Relaxed surfaces of Fe8Co2Ga (C2/m)

Miller indices refer to the conventional cell with roughly a = 14.6 Å, b = 2.9 Å, c = 6.4 Å, beta = 105.3°. A slab's termination, or an adsorbate's site, needn't be the most stable one. Unless it was free, the lattice is the bulk crystal's, which may come from another functional.

A (110) slab (8 Co, 32 Fe and 4 Ga atoms, net moment 103.5 μB), relaxed in r2SCAN:
44
Lattice="6.3743 0 0 -1.9968 7.1788 0 0 0 25.2013" pbc="T T F"
Fe 4.448 0.612 7.141
Fe 0.58 1.783 7.447
Co 3.091 2.701 7.715
Fe -0.604 4.125 7.918
Fe 1.91 5.366 8.116
Ga 4.466 6.536 8.075
Fe 2.475 0.648 8.598
Fe 5.035 1.971 8.927
Co 1.24 3.227 9.149
Fe 3.78 4.37 9.329
Fe -0.046 5.666 9.63
Fe 2.442 6.924 9.848
Fe 0.594 1.05 10.155
Co 3.125 2.252 10.441
Fe -0.655 3.526 10.71
Fe 1.883 4.759 10.938
Ga 4.373 6.004 11.168
Fe 2.508 0.101 11.431
Fe 5.032 1.339 11.693
Co 1.24 2.604 11.955
Fe 3.766 3.769 12.214
Fe -0.034 5.101 12.476
Fe 2.414 6.349 12.725
Fe 0.611 0.503 12.987
Co 3.138 1.667 13.247
Fe -0.655 2.933 13.509
Fe 1.869 4.17 13.77
Ga 4.382 5.446 14.033
Fe 0.497 6.691 14.263
Fe 5.032 0.745 14.491
Co 1.252 2.02 14.76
Fe 3.784 3.222 15.047
Fe -0.061 4.527 15.353
Fe 2.427 5.785 15.571
Fe -1.399 7.08 15.872
Co 3.137 1.044 16.052
Fe 5.717 2.3 16.274
Fe 1.903 3.624 16.603
Ga 4.289 4.914 17.126
Fe 0.471 6.084 17.085
Fe 4.981 0.147 17.283
Co 1.286 1.57 17.486
Fe 3.797 2.488 17.755
Fe -0.071 3.66 18.06
